Relaxed structures: amorphous SiO2/HfO2 with an oxide layer of 75% Mo and 25% Ac

Each slab has the added oxide between SiO2 below and HfO2 above. Learned potentials melted, quenched and relaxed it. DFT then relaxed only its middle, for up to 12 steps.

A slab (Ac2Hf24Mo6O117Si24), relaxed in r2SCAN:
173
Lattice="10.5 0 0 0 10.5 0 0 0 31" pbc="T T F"
O 8.124 0.929 5.388
O 7.974 6.078 5.532
O 9.106 3.44 5.589
O 7.489 8.835 5.605
O 5.513 0.102 5.701
O 0.269 1.223 5.66
Si 9.298 1.867 6.026
Si 7.098 10.354 6.05
O 2.879 0.58 6.2
O 4.642 2.486 6.293
Si 8.251 4.642 6.311
O 5.643 7.14 6.325
Si 7.268 7.373 6.286
O 6.774 4.021 6.511
O 4.247 4.987 6.548
O 1.047 9.253 6.465
Si 1.318 0.357 6.581
Si 4.408 0.924 6.585
O 2.831 7.26 6.644
Si 5.257 3.793 6.979
Si 4.265 6.544 6.968
Si 1.547 7.996 7.371
O 9.171 1.807 7.646
O 7.22 0.104 7.662
O 9.016 5.047 7.7
O 0.276 7.023 7.654
O 8.074 7.434 7.719
O 1.049 0.831 8.118
O 4.71 0.629 8.175
Si 9.333 6.546 8.274
O 5.75 8.758 8.478
O 5.366 3.629 8.592
O 4.401 6.579 8.59
Si 6.03 10.327 8.716
Si 10.263 1.562 8.799
O 2.059 8.61 8.779
O 2.837 3.448 9.152
Si 5.207 7.608 9.518
O 0.24 2.902 9.604
Si 4.332 3.662 9.828
O 9.128 6.544 9.877
O 9.775 0.514 9.963
O 6.453 6.734 10.08
Si 1.58 3.665 10.156
O 6.314 0.273 10.258
O 1.259 5.242 10.297
Si 2.429 8.747 10.32
O 4.018 8.328 10.444
O 4.388 5.035 10.722
Si 7.792 6.015 10.707
O 7.729 4.424 10.755
O 1.807 10.208 10.795
O 4.5 2.495 10.987
O 1.5 7.71 11.133
Si 0.289 0.166 11.271
O 2.081 3.198 11.632
Si 1.411 6.189 11.611
Ac 8.304 2.346 11.722
O 6.454 8.674 11.698
Si 6.019 10.224 11.821
O 10.223 9.353 12.126
O 0.021 1.398 12.224
Si 3.525 2.795 12.304
Si 4.242 5.446 12.312
O 7.899 6.589 12.264
O 4.469 10.238 12.307
O 0.101 5.868 12.508
O 2.732 5.998 12.511
O 6.946 0.609 12.803
O 5.335 6.5 12.81
Si 6.639 7.508 12.841
O 4.254 4.023 13.092
O 3.245 1.682 13.395
O 8.684 3.953 13.583
Si 3.706 0.154 13.702
Mo 0.458 9.318 13.832
O 2.23 9.857 13.844
Mo 9.562 5.375 14.02
O 6.929 8.245 14.202
O 0.422 7.705 14.375
O 9.857 10.179 14.816
O 8.587 6.332 14.994
O 4.647 10.495 14.954
O 0.375 4.755 15.164
Ac 6.912 10.178 15.5
O 6.582 2.541 16.076
O 2.916 5.588 16.225
Mo 1.31 5.442 16.669
O 10.033 1.683 16.95
O 5.664 8.235 16.918
O 0.629 7.045 17.153
O 8.86 9.364 17.386
Mo 6.988 2.688 17.745
Mo 9.816 0.388 18
O 7.773 1.105 17.988
O 7.818 6.725 17.957
O 8.145 4.043 18.083
O 1.192 4.467 18.094
O 0.893 10.079 18.084
O 4.852 5.755 18.152
Mo 6.019 7.083 18.173
Hf 9.57 7.645 18.268
O 5.599 3.053 18.826
O 5.798 8.184 19.669
O 10.004 0.877 19.794
O 9.821 6.15 19.791
O 10.011 8.671 19.86
O 5.973 0.491 19.958
O 2.867 3.355 19.972
O 6.426 5.663 20.048
O 2.889 5.843 20.021
O 2.832 8.58 19.985
O 2.881 0.581 20.102
Hf 4.546 4.565 20.125
Hf 8.293 4.708 20.121
O 9.971 3.552 20.182
Hf 1.21 9.798 20.33
Hf 1.238 4.494 20.374
Hf 4.497 9.792 20.445
O 7.768 3.011 21.063
Hf 6.413 1.606 21.519
Hf 2.953 2.005 21.527
Hf 9.806 1.959 21.542
O 4.814 3.029 21.502
Hf 2.849 7.18 21.536
Hf 6.351 7.13 21.583
Hf 9.782 7.329 21.581
O 7.996 8.195 21.585
O 1.203 3.05 21.834
O 1.095 8.353 21.793
O 0.986 0.545 21.935
O 4.595 5.736 21.934
O 1.087 5.807 21.948
O 4.64 8.317 21.858
O 8.255 5.69 21.962
O 4.551 0.514 22.075
O 8.191 0.698 22.054
O 2.864 1.686 23.657
O 6.365 1.686 23.659
O 9.865 1.679 23.66
O 2.865 6.938 23.662
O 6.364 6.939 23.664
O 9.868 6.929 23.664
O 9.865 9.653 23.845
O 2.866 4.411 23.857
O 6.369 4.413 23.852
O 9.867 4.403 23.854
O 2.866 9.66 23.859
O 6.364 9.66 23.857
Hf 1.114 0.273 24.138
Hf 4.615 0.277 24.144
Hf 8.116 0.276 24.14
Hf 1.115 5.525 24.147
Hf 4.617 5.529 24.142
Hf 8.119 5.527 24.146
Hf 2.864 2.938 25.243
Hf 6.366 2.942 25.241
Hf 9.865 2.936 25.245
Hf 2.865 8.188 25.248
Hf 6.365 8.192 25.248
Hf 9.866 8.191 25.243
O 1.114 1.643 25.61
O 4.612 1.648 25.613
O 8.114 1.646 25.612
O 1.118 6.896 25.618
O 4.614 6.898 25.616
O 8.116 6.898 25.617
O 1.113 4.085 25.675
O 4.618 4.089 25.667
O 8.116 4.088 25.672
O 1.11 9.338 25.669
O 4.616 9.34 25.676
O 8.119 9.34 25.668

A slab (Ac2Hf24Mo6O117Si24), relaxed in r2SCAN:
173
Lattice="10.5 0 0 0 10.5 0 0 0 31" pbc="T T F"
O 4.651 5.591 5.44
O 7.371 4.934 5.468
O 1.428 1.684 5.715
O 9.384 2.866 5.71
O 2.756 3.813 5.676
O 6.246 7.569 5.655
O 9.777 0.232 5.98
Si 6.162 5.963 5.957
O 4.251 1.66 6.142
Si 10.389 1.69 6.284
O 6.855 2.518 6.32
Si 8.045 3.649 6.297
Si 3.29 5.213 6.259
O 2.093 6.323 6.271
O 6.211 10.37 6.281
Si 2.782 2.344 6.364
O 8.3 8.687 6.428
O 0.492 8.458 6.618
Si 6.706 8.83 6.601
Si 5.757 1.38 6.755
Si 9.676 9.382 6.864
Si 1.117 7.121 7.31
O 6.214 5.723 7.563
O 8.59 4.231 7.737
O 3.717 4.89 7.789
O 10.267 6.33 7.796
O 10.495 1.789 7.915
O 2.528 2.356 7.983
O 6.161 8.542 8.098
O 5.701 1.542 8.368
O 9.468 9.701 8.434
O 0.676 4.146 8.6
Si 9.78 4.975 8.562
Si 5.046 5.304 8.595
O 2.06 7.514 8.581
Si 1.121 2.605 8.757
Si 5.334 8.243 9.444
O 5.361 4.042 9.473
O 4.832 6.685 9.472
O 4.074 9.294 9.596
Si 5.6 2.476 9.695
Si 10.239 9.312 9.836
O 1.27 9.988 10.004
O 9.391 5.177 10.136
Si 1.579 7.183 10.129
O 0.055 7.742 10.068
O 1.224 2.184 10.309
O 7.04 2.498 10.357
O 6.459 8.479 10.593
Si 2.79 9.54 10.603
O 4.468 1.996 10.73
O 1.424 5.687 10.711
O 9.076 9.483 10.938
O 9.271 1.697 11.017
O 2.488 8.036 11.152
Si 10.493 5.215 11.354
Si 7.558 9.286 11.438
Si 0.175 2.227 11.548
Si 7.751 1.75 11.567
O 7.062 0.286 11.68
O 3.288 0.013 11.78
O 0.125 3.762 12.049
Si 4.028 1.421 12.172
O 10.137 6.202 12.593
O 0.487 1.257 12.819
O 2.854 2.305 12.933
O 7.605 8.482 12.862
O 7.63 2.498 12.971
O 5.21 1.427 13.257
O 5.767 4.26 14.092
Mo 1.716 1.508 14.204
Mo 6.268 2.685 14.355
Mo 9.58 6.242 14.393
O 2.525 0.079 14.482
O 8.186 5.325 14.496
Mo 7.391 8.943 14.646
O 5.622 9.291 14.598
O 9.153 7.921 14.842
O 8.139 10.418 15.034
O 1.974 2.988 15.391
O 7.468 2.585 15.627
O 0.162 5.686 15.642
O 0.347 1.23 15.674
O 4.901 2.283 15.785
O 6.999 8.01 16.228
Hf 4.845 9.036 16.527
Si 0.955 2.485 16.581
O 3.334 7.828 16.734
O 3.764 0.066 16.93
O 10.185 3.327 17.088
O 6.345 0.343 17.151
Ac 8.695 1.062 17.534
Mo 5.451 1.932 17.495
O 8.335 6.008 17.511
O 1.703 1.935 17.881
O 1.949 5.132 17.9
Hf 10.359 5.264 17.878
O 4.492 3.888 18.023
Mo 7.496 7.437 18.118
O 6.904 2.671 18.246
O 5.655 8.074 18.162
O 0.342 7.159 18.37
Hf 2.345 7.474 18.403
O 8.65 8.715 18.387
O 1.377 9.397 18.514
Hf 2.707 0.389 18.58
Si 3.248 4.566 18.735
O 4.514 1.464 18.905
O 3.684 6.063 19.393
O 3.654 8.998 19.453
O 9.776 4.786 19.64
O 9.783 0.271 19.711
O 6.931 6.846 19.758
Hf 10.429 8.807 19.95
O 6.45 9.925 20
O 2.76 3.814 20.11
Hf 5.417 8.335 20.249
O 2.702 0.682 20.604
Ac 6.328 4.056 20.604
O 1.719 7.623 20.569
O 9.359 7.505 20.9
O 7.86 2.104 21.01
Hf 9.749 5.69 21.437
Hf 2.918 5.913 21.439
Hf 2.783 9.259 21.43
Hf 6.367 0.71 21.512
Hf 9.62 1.158 21.513
O 4.942 2.177 21.464
Hf 2.807 2.424 21.619
O 4.092 7.544 21.621
O 0.836 2.222 21.737
O 0.808 9.743 21.803
O 4.356 4.701 21.998
O 8.105 4.806 21.984
O 1.127 5.088 21.984
O 4.687 9.907 21.953
O 8.15 10.259 22.063
O 2.796 0.843 23.618
O 6.29 0.841 23.612
O 9.799 0.844 23.61
O 2.796 6.091 23.614
O 6.294 6.092 23.614
O 9.797 6.095 23.612
O 2.794 3.569 23.808
O 6.291 3.57 23.803
O 9.793 3.572 23.805
O 2.797 8.818 23.806
O 6.293 8.82 23.81
O 9.796 8.824 23.806
Hf 1.043 4.689 24.097
Hf 4.543 4.69 24.099
Hf 8.043 4.689 24.097
Hf 1.047 9.94 24.099
Hf 4.544 9.938 24.103
Hf 8.044 9.938 24.097
Hf 2.794 2.105 25.199
Hf 6.292 2.104 25.193
Hf 9.794 2.103 25.192
Hf 2.794 7.354 25.197
Hf 6.294 7.353 25.198
Hf 9.795 7.356 25.194
O 1.044 0.815 25.569
O 4.545 0.815 25.572
O 8.045 0.814 25.563
O 1.042 3.255 25.623
O 4.544 3.256 25.625
O 8.041 3.254 25.619
O 1.045 6.066 25.566
O 4.544 6.064 25.569
O 8.046 6.065 25.566
O 1.045 8.507 25.623
O 4.543 8.505 25.63
O 8.044 8.505 25.623

A slab (Ac2Hf24Mo6O117Si24), relaxed in r2SCAN:
173
Lattice="10.5 0 0 0 10.5 0 0 0 31" pbc="T T F"
O 0.847 8.879 5.35
O 0.932 1.259 5.566
O 0.265 6.257 5.677
O 2.784 7.264 5.693
Si 1.23 7.497 6.121
Si 0.783 10.255 6.202
O 1.045 3.868 6.271
O 8.918 4.305 6.339
O 5.348 8.243 6.303
O 4.71 5.647 6.43
Si 4.135 7.156 6.55
Si 10.377 4.962 6.584
Si 1.398 2.364 6.695
O 9.794 10.191 6.798
O 8.168 1.87 6.921
O 2.973 2.084 6.997
O 4.761 0.127 7.087
O 6.418 3.913 7.118
O 2.071 10.156 7.22
Si 7.937 3.423 7.294
O 7.31 9.97 7.303
Si 5.804 9.42 7.371
Si 8.584 0.428 7.545
Si 3.33 0.616 7.626
Si 5.347 4.935 7.746
O 1.03 7.616 7.75
O 0.608 2.029 8.076
O 10.328 5.417 8.146
O 3.703 7.353 8.108
O 4.253 4.157 8.655
O 5.888 6.121 8.768
O 8.192 3.64 8.868
Si 0.256 6.779 8.915
O 5.713 8.797 8.875
O 9.165 0.664 9.067
O 3.46 0.611 9.234
Si 4.938 7.411 9.165
O 9.467 7.697 9.293
Si 10.482 1.491 9.477
O 2.461 2.831 10.083
Si 3.781 3.794 10.187
O 1.081 6.339 10.212
O 1.087 0.648 10.351
Si 2.579 1.253 10.392
O 10.049 2.682 10.446
Si 8.765 3.653 10.401
O 5.03 2.836 10.577
Si 8.787 7.986 10.728
O 9.32 5.101 10.841
O 4.808 7.385 10.809
O 6.163 0.52 10.887
O 7.392 7.191 10.86
O 8.476 9.54 10.985
Si 0.051 5.969 11.435
Si 5.116 1.572 11.541
O 3.393 4.718 11.474
O 7.749 3.149 11.571
O 3.537 1.012 11.734
O 9.868 7.428 11.812
Si 6.115 7.511 11.801
Si 7.263 10.216 11.796
O 6.366 9.01 12.43
O 0.813 5.525 12.716
O 7.96 0.784 12.818
O 5.766 2.02 12.945
Si 7.377 2.317 12.926
O 6.161 6.534 13.094
Mo 2.543 4.242 13.234
O 1.276 2.966 13.264
O 1.094 9.518 13.4
O 3.715 3.155 13.895
Ac 2.141 0.784 14.139
O 3.891 9.059 14.139
O 8.668 7.054 14.242
O 7.8 3.079 14.265
Ac 0.513 7.54 14.316
Si 7.157 6.685 14.415
O 2.491 5.459 14.482
O 6.427 7.981 15.221
O 6.896 5.364 15.316
Mo 4.721 8.51 15.535
Si 7.44 3.862 15.657
O 3.889 7.078 16.142
O 0.885 9.7 16.134
O 6.244 3.153 16.49
O 2.37 1.984 16.645
O 8.765 3.881 16.581
O 4.546 9.881 16.662
O 3.645 4.465 17.305
O 0.946 4.527 17.385
O 8.874 9.482 17.4
O 10.151 1.444 17.454
O 10.307 7.215 17.515
Mo 10.416 10.16 17.536
Mo 2.476 3.175 17.861
Hf 4.344 6.243 18.056
O 5.549 7.94 18.056
O 5.983 0.777 18.216
O 2.338 6.679 18.167
Hf 9.57 3.235 18.281
Hf 5.842 2.998 18.405
Mo 0.672 6.062 18.406
Mo 5.315 9.707 18.624
O 7.716 2.85 18.941
O 5.836 5.054 18.936
O 0.879 9.714 19.049
O 3.774 2.6 19.05
O 1.197 2.919 19.169
O 9.577 5.142 19.236
O 3.712 9.835 19.329
O 3.962 6.234 20.06
O 9.594 2.305 20.239
O 0.958 6.239 20.33
O 6.046 9.395 20.276
O 9.129 9.447 20.276
O 5.834 2.506 20.468
Hf 6.001 5.793 20.926
O 2.403 1.283 21.034
Hf 0.492 9.396 21.008
Hf 7.772 2.481 21.093
O 7.551 7.115 21.082
Hf 0.817 2.5 21.242
Hf 9.289 5.875 21.223
Hf 3.984 2.484 21.309
O 7.601 4.57 21.319
O 2.383 4 21.407
O 2.279 8.317 21.382
Hf 4.004 9.35 21.397
Hf 2.665 5.995 21.501
Hf 7.781 9.256 21.552
O 7.515 0.674 21.789
O 0.097 0.629 21.942
O 10.268 4.249 21.945
O 4.861 4.438 21.915
O 4.952 7.633 21.913
O 10.081 7.724 21.925
O 4.722 0.645 21.953
O 3.609 2.467 23.507
O 8.857 2.466 23.503
O 3.604 5.959 23.509
O 8.854 5.959 23.511
O 3.608 9.458 23.51
O 8.856 9.456 23.509
O 0.882 2.462 23.703
O 6.133 2.461 23.699
O 0.88 5.961 23.712
O 6.131 5.96 23.706
O 0.882 9.459 23.706
O 6.132 9.459 23.703
Hf 5.02 0.711 23.992
Hf 10.27 0.711 23.99
Hf 5.016 4.21 23.991
Hf 10.267 4.21 23.996
Hf 5.017 7.708 23.993
Hf 10.267 7.71 23.999
Hf 2.354 2.461 25.091
Hf 7.604 2.461 25.087
Hf 2.353 5.959 25.096
Hf 7.602 5.959 25.094
Hf 2.353 9.459 25.094
Hf 7.602 9.459 25.091
O 1.207 0.711 25.517
O 3.647 0.712 25.462
O 6.457 0.712 25.517
O 8.896 0.713 25.457
O 1.204 4.209 25.523
O 3.645 4.21 25.465
O 6.455 4.209 25.517
O 8.896 4.209 25.467
O 1.204 7.712 25.526
O 3.644 7.709 25.464
O 6.454 7.711 25.519
O 8.894 7.71 25.469
